Relaxed structures: bilayer ThSe3

The layers stand free in vacuum.

One layer alone (6 Se and 2 Th atoms), relaxed in r2SCAN+rVV10:
8
Lattice="4.2337 0 0 0 5.7511 0 0 0 30.24" pbc="T T F"
Se 3.175 1.332 16.66
Se 3.175 3.704 16.658
Th 1.058 2.519 18.379
Se 1.058 5.395 19.314
Se 3.175 2.52 20.481
Th 3.175 5.395 21.416
Se 1.058 0.832 23.134
Se 1.058 4.211 23.138
